Relaxed surfaces of Na6S5Se (P321)

Miller indices refer to the conventional cell with roughly a = 7.7 Å, c = 10.2 Å. A slab's termination, or an adsorbate's site, needn't be the most stable one. Unless it was free, the lattice is the bulk crystal's, which may come from another functional.

A (11-20) slab (36 Na, 30 S and 6 Se atoms), relaxed in r2SCAN+rVV10 with the first 24 atoms held:
72
Lattice="10.2248 0 0 0 13.3947 0 0 0 27.733" pbc="T T F"
S 1.082 0 12.59
Na 5.112 0 12.59
S 9.143 0 12.59
S 1.108 4.465 12.59
Na 5.111 4.465 12.59
Se 9.025 4.465 12.59
Se 1.199 8.93 12.59
Na 5.114 8.93 12.59
S 9.116 8.93 12.59
Na 2.582 2.24 13.798
Na 7.643 11.154 13.798
Na 7.643 2.167 13.926
Na 2.582 6.623 13.912
Na 7.643 6.771 13.912
Na 2.582 11.228 13.926
Na 0 0 15.143
S 6.193 4.473 15.144
S 4.032 8.921 15.144
S 4.032 0.025 15.172
S 4.032 4.449 15.186
Na 0 4.486 15.179
Na 0 8.909 15.179
S 6.193 8.946 15.186
S 6.193 13.37 15.172
Na 0 0 7.554
Na 10.219 4.495 7.591
Na 0.006 8.9 7.591
Se 1.266 2.237 8.697
S 9.162 2.24 8.707
S 1.089 6.699 8.733
S 9.135 6.695 8.733
S 1.063 11.155 8.707
Se 8.959 11.158 8.697
Na 7.589 4.449 10.041
Na 2.636 8.945 10.041
Na 7.62 0.082 10.16
Na 2.609 4.533 10.176
Na 7.616 8.861 10.176
Na 2.605 13.312 10.16
S 4.05 2.223 11.2
S 6.175 11.172 11.2
Na 0.018 2.216 11.304
S 6.194 2.253 11.298
Na 0 6.697 11.288
S 4.039 6.727 11.267
S 6.185 6.667 11.267
S 4.03 11.142 11.298
Na 10.207 11.178 11.304
Na 5.106 2.236 16.424
Na 5.112 6.697 16.415
Na 5.119 11.158 16.424
S 9.081 2.246 16.47
S 1.073 6.712 16.521
S 9.152 6.683 16.521
S 1.143 11.148 16.47
Se 1.141 2.229 16.594
Se 9.084 11.166 16.594
Na 7.656 0.105 17.642
Na 7.689 4.456 17.586
Na 2.56 4.559 17.647
Na 7.665 8.835 17.647
Na 2.536 8.939 17.586
Na 2.569 13.289 17.642
S 4.001 2.23 18.97
S 6.181 2.246 18.998
S 4.024 6.714 18.985
S 6.2 6.681 18.985
S 4.044 11.149 18.998
S 6.224 11.165 18.97
Na 5.112 0 20.091
Na 5.089 4.463 20.097
Na 5.136 8.932 20.097

A (30-34) slab (84 Na, 70 S and 14 Se atoms), relaxed in r2SCAN+rVV10:
168
Lattice="7.7334 0 0 0 40.7257 0 0 0 26.4866" pbc="T T F"
Se 0.107 3.924 7.281
S 0.141 17.444 7.372
S 2.422 10.664 7.47
S 2.417 24.389 7.467
S 0.166 31.169 7.464
S 2.445 37.872 7.553
Na 2.666 18.132 7.931
Na 2.685 4.577 8.09
Na 7.655 11.308 8.083
Na 7.616 24.987 8.092
Na 2.673 31.785 8.069
Na 7.67 38.513 8.173
Na 1.27 14.98 8.309
Na 1.228 21.959 8.332
Na 1.432 28.681 8.307
Na 1.415 1.424 8.423
Na 1.209 8.223 8.406
Na 1.228 35.427 8.484
S 2.401 12.356 8.801
Se 0.161 19.266 8.761
S 0.208 5.606 8.851
S 2.316 25.997 8.893
S 0.208 32.799 8.87
S 2.393 39.516 8.941
Se 3.893 15.859 9.066
S 6.438 22.78 9.249
S 3.876 29.587 9.244
S 3.871 2.426 9.285
S 6.456 9.157 9.265
S 6.472 36.367 9.335
Na 6.462 3.298 9.667
Na 3.862 10.046 9.675
Na 6.492 16.867 9.651
Na 3.841 23.685 9.673
Na 6.483 30.483 9.663
Na 3.854 37.239 9.789
Na 5.448 6.627 10.03
Na 4.94 13.332 10.029
Na 5.31 20.258 9.987
Na 4.811 27.022 10.001
Na 5.469 33.875 10.041
Na 4.95 40.618 9.97
S 3.906 17.727 10.427
S 3.923 4.183 10.537
S 6.419 10.9 10.537
S 6.386 24.538 10.509
Se 3.905 31.431 10.623
S 6.376 38.102 10.615
S 7.663 0.938 10.823
S 2.692 7.716 10.825
S 7.65 14.504 10.795
S 2.63 21.333 10.77
Se 7.653 28.021 10.753
S 2.657 34.901 10.921
Na 1.288 11.984 11.419
Na 1.364 5.252 11.471
Na 2.484 15.411 11.49
Na 1.368 18.758 11.458
Na 0.072 22.208 11.549
Na 1.23 32.384 11.536
Na 1.178 39.127 11.544
Na 2.531 1.878 11.603
Na 0.091 8.633 11.588
Na 1.262 25.491 11.553
Na 2.5 29.022 11.596
Na 0.078 35.818 11.675
S 7.66 16.214 12.124
S 2.647 9.412 12.165
S 2.658 22.993 12.161
S 7.636 29.829 12.201
Se 7.652 2.743 12.268
S 2.651 36.603 12.264
S 3.786 13.032 12.531
S 6.529 19.873 12.502
S 6.534 6.281 12.597
S 3.771 26.661 12.578
S 6.488 33.465 12.634
Se 3.787 40.15 12.569
Na 5.175 17.384 13.109
Na 3.932 7.146 13.243
Na 5.082 10.503 13.204
Na 6.416 13.944 13.206
Na 3.905 20.723 13.186
Na 5.183 24.128 13.154
Na 6.357 27.509 13.243
Na 6.416 0.349 13.28
Na 5.082 3.79 13.283
Na 5.183 30.89 13.333
Na 3.905 34.295 13.3
Na 5.175 37.634 13.377
S 6.534 8.011 13.889
Se 3.787 14.869 13.917
S 6.488 21.553 13.853
S 3.771 28.358 13.908
S 3.786 1.261 13.955
S 6.529 35.146 13.985
Se 7.652 11.55 14.219
S 2.651 18.415 14.222
S 2.647 4.88 14.321
S 7.636 25.19 14.285
S 2.658 32.025 14.326
S 7.66 38.804 14.363
Na 0.078 19.201 14.811
Na 0.091 5.66 14.898
Na 2.531 12.414 14.883
Na 1.178 15.891 14.943
Na 2.5 25.997 14.891
Na 1.262 29.527 14.934
Na 0.072 32.811 14.938
Na 1.364 9.041 15.015
Na 1.23 22.634 14.951
Na 1.368 36.26 15.029
Na 2.484 39.607 14.996
Na 1.288 2.308 15.067
S 2.657 20.117 15.566
S 2.692 6.577 15.662
S 7.663 13.355 15.664
Se 7.653 26.997 15.733
S 2.63 33.685 15.717
S 7.65 40.514 15.692
S 6.419 3.393 15.95
S 3.923 10.109 15.95
S 6.376 16.917 15.871
Se 3.905 23.588 15.864
S 6.386 30.48 15.977
S 3.906 37.292 16.06
Na 5.469 21.143 16.446
Na 4.94 0.96 16.458
Na 5.448 7.665 16.457
Na 4.95 14.4 16.516
Na 4.811 27.996 16.486
Na 5.31 34.76 16.5
Na 3.854 17.779 16.698
Na 3.862 4.247 16.812
Na 6.462 10.995 16.819
Na 6.483 24.535 16.824
Na 3.841 31.333 16.814
Na 6.492 38.152 16.835
S 6.456 5.136 17.221
S 3.871 11.867 17.201
S 6.472 18.651 17.152
S 3.876 25.432 17.243
S 6.438 32.238 17.238
Se 3.893 39.159 17.421
S 2.393 15.502 17.545
S 0.208 8.687 17.635
S 0.208 22.219 17.616
S 2.316 29.021 17.594
S 2.401 1.936 17.686
Se 0.161 35.752 17.725
Na 1.228 19.591 18.002
Na 1.209 6.07 18.081
Na 1.415 12.869 18.064
Na 1.432 26.337 18.179
Na 1.228 33.059 18.154
Na 1.27 40.038 18.177
Na 7.67 16.505 18.314
Na 7.655 2.985 18.404
Na 2.685 9.716 18.397
Na 2.673 23.234 18.418
Na 7.616 30.032 18.394
Na 2.666 36.887 18.555
S 2.445 17.146 18.934
S 2.422 3.628 19.017
S 0.166 23.849 19.023
S 2.417 30.629 19.019
S 0.141 37.574 19.115
Se 0.107 10.368 19.206

A (0001) slab (48 Na, 40 S and 8 Se atoms), relaxed in r2SCAN+rVV10 with the first 54 atoms held:
96
Lattice="7.7334 0 0 0 13.3947 0 0 0 35.2695" pbc="T T F"
Na 5.189 0.074 12.573
Na 1.336 2.167 12.573
Na 5.075 4.457 12.573
Na 1.322 6.771 12.573
Na 5.203 8.864 12.573
Na 1.208 11.154 12.573
S 6.464 2.249 14.023
S 2.554 4.473 14.023
S 6.449 6.673 14.023
S 2.597 8.946 14.023
S 6.421 11.171 14.023
S 2.582 13.37 14.023
Na 0 0 15.104
Na 3.867 2.232 15.102
Na 0 4.465 15.106
Na 3.867 6.697 15.104
Na 0 8.93 15.102
Na 3.867 11.162 15.106
S 2.582 0.025 16.185
S 6.421 2.224 16.185
S 2.597 4.449 16.185
S 6.449 6.722 16.185
S 2.554 8.921 16.185
S 6.464 11.146 16.185
Na 1.208 2.24 17.635
Na 5.203 4.531 17.635
Na 1.322 6.623 17.635
Na 5.075 8.938 17.635
Na 1.336 11.228 17.635
Na 5.189 13.321 17.635
Se 3.867 2.232 19.017
Se 0 8.93 19.017
S 0 0 19.135
S 0 4.465 19.108
S 3.867 6.697 19.135
S 3.867 11.162 19.108
Na 2.554 0 20.216
Na 6.456 2.212 20.216
Na 2.59 4.486 20.216
Na 6.421 6.697 20.216
Na 2.59 8.909 20.216
Na 6.456 11.183 20.216
S 0 0 21.298
S 3.867 2.232 21.325
S 3.867 6.697 21.298
S 0 8.93 21.325
Se 0 4.465 21.416
Se 3.867 11.162 21.416
Na 5.189 0.074 22.798
Na 1.336 2.167 22.798
Na 5.075 4.457 22.798
Na 1.322 6.771 22.798
Na 5.203 8.864 22.798
Na 1.208 11.154 22.798
Na 5.186 4.632 7.938
Na 1.172 2.214 7.956
Na 1.387 11.18 7.961
Se 3.87 2.236 8.628
Se 0.049 8.892 8.748
S 7.686 4.404 8.862
S 3.855 11.21 8.949
S 0.031 13.368 8.894
S 3.953 6.695 9.017
Na 2.682 8.852 9.904
Na 6.374 11.125 9.868
Na 2.656 0.008 10.039
Na 6.364 2.085 10.016
Na 2.495 4.646 9.968
Na 6.495 6.794 10.004
S 3.782 2.349 10.932
S 0.049 13.373 11.048
S 0.075 8.989 11.055
Se 7.657 4.393 11.162
S 3.928 6.662 11.171
Se 3.848 11.161 11.249
S 6.391 2.205 24.216
S 2.479 4.514 24.195
S 2.62 13.379 24.199
S 6.561 6.767 24.332
S 2.684 8.835 24.314
S 6.377 11.193 24.325
Na 3.992 6.524 25.322
Na 0.117 9.084 25.33
Na 3.757 11.16 25.282
Na 0.097 0.065 25.43
Na 3.774 2.316 25.391
Na 7.651 4.354 25.419
S 6.365 2.201 26.371
S 2.519 4.485 26.352
S 2.606 13.371 26.357
S 6.52 6.796 26.486
S 2.645 8.852 26.471
S 6.437 11.201 26.48
Na 5.108 0.051 27.301
Na 1.335 6.638 27.315
Na 5.189 8.974 27.304

A (21-30) slab (60 Na, 50 S and 10 Se atoms), relaxed in r2SCAN+rVV10 with the first 72 atoms held:
120
Lattice="10.2248 0 0 0 20.4607 0 0 0 29.9925" pbc="T T F"
S 1.082 1.461 11.613
Na 5.112 1.461 11.613
S 9.143 1.461 11.613
Na 7.643 8.361 11.632
Na 0 15.097 11.59
S 4.032 15.127 11.613
S 6.193 15.079 11.622
Na 2.582 8.215 11.66
Na 2.582 3.89 12.376
S 4.032 10.705 12.435
Na 7.643 3.842 12.516
Na 0 10.699 12.473
S 6.193 10.737 12.473
Se 1.199 17.538 12.457
Na 5.114 17.538 12.457
S 9.116 17.538 12.457
Na 7.643 19.95 13.223
S 4.032 6.321 13.323
S 6.193 6.337 13.276
Na 0 6.356 13.309
S 1.108 13.153 13.301
Na 5.111 13.153 13.301
Se 9.025 13.153 13.301
Na 2.582 20.047 13.335
Na 0 1.944 14.121
S 4.032 1.974 14.144
S 1.082 8.769 14.145
Na 5.112 8.769 14.145
S 9.143 8.769 14.145
S 6.193 1.925 14.154
Na 2.582 15.523 14.191
Na 7.643 15.668 14.164
Na 2.582 11.197 14.908
Se 1.199 4.384 14.988
Na 5.114 4.384 14.988
S 9.116 4.384 14.988
Na 7.643 11.149 15.047
Na 0 18.007 15.004
S 4.032 18.012 14.967
S 6.193 18.045 15.004
S 1.108 0 15.832
Na 5.111 0 15.832
Se 9.025 0 15.832
Na 7.643 6.797 15.754
S 6.193 13.644 15.807
Na 0 13.663 15.84
Na 2.582 6.894 15.866
S 4.032 13.628 15.854
Na 2.582 2.37 16.723
Na 7.643 2.515 16.695
S 6.193 9.233 16.685
Na 0 9.252 16.653
S 4.032 9.281 16.676
S 1.082 16.076 16.676
Na 5.112 16.076 16.676
S 9.143 16.076 16.676
Na 2.582 18.505 17.439
Na 0 4.854 17.535
S 4.032 4.859 17.498
S 6.193 4.891 17.536
Se 1.199 11.692 17.52
Na 5.114 11.692 17.52
S 9.116 11.692 17.52
Na 7.643 18.456 17.579
S 6.193 0.491 18.339
Na 7.643 14.105 18.286
Na 0 0.51 18.371
S 4.032 0.475 18.385
S 1.108 7.307 18.364
Na 5.111 7.307 18.364
Se 9.025 7.307 18.364
Na 2.582 14.201 18.398
Na 0.049 16.672 7.553
Se 9.066 19.117 8.17
S 1.142 19.059 8.298
Na 10.205 12.269 8.356
Na 0.008 7.828 9.104
S 1.09 14.637 9.079
S 9.14 14.649 9.074
Na 2.693 0.733 9.264
Na 7.498 0.854 9.289
S 4.012 3.23 9.886
S 6.177 3.274 9.907
Se 1.248 10.244 9.878
S 9.15 10.238 9.888
Na 2.612 17.084 9.93
Na 0.076 3.448 10.038
Na 7.661 17.059 10.042
Se 8.99 5.845 10.686
S 1.087 5.9 10.756
Na 7.585 12.696 10.792
S 4.03 19.422 10.846
S 6.17 19.423 10.761
Na 10.209 19.484 10.753
Na 5.095 5.5 10.853
Na 2.599 12.786 10.912
Na 2.562 9.613 19.127
Na 7.659 9.791 19.095
Na 10.153 16.906 19.111
Na 5.11 2.935 19.171
S 1.073 2.991 19.189
S 9.157 2.984 19.193
S 4.04 16.542 19.213
S 6.213 16.49 19.19
Na 2.564 5.332 19.924
Na 5.155 18.92 19.903
Na 7.62 5.254 20
S 4.036 12.182 20.033
S 6.212 12.195 20.051
S 9.069 19.176 20.093
Se 1.154 19.115 20.208
Na 7.781 1.188 20.707
Na 2.47 1.257 20.751
Na 5.124 14.578 20.802
S 4.021 7.782 20.888
S 6.195 7.786 20.855
S 6.188 3.345 21.648
S 4.031 3.39 21.631
Na 5.116 10.181 21.559
Na 5.119 5.736 22.381
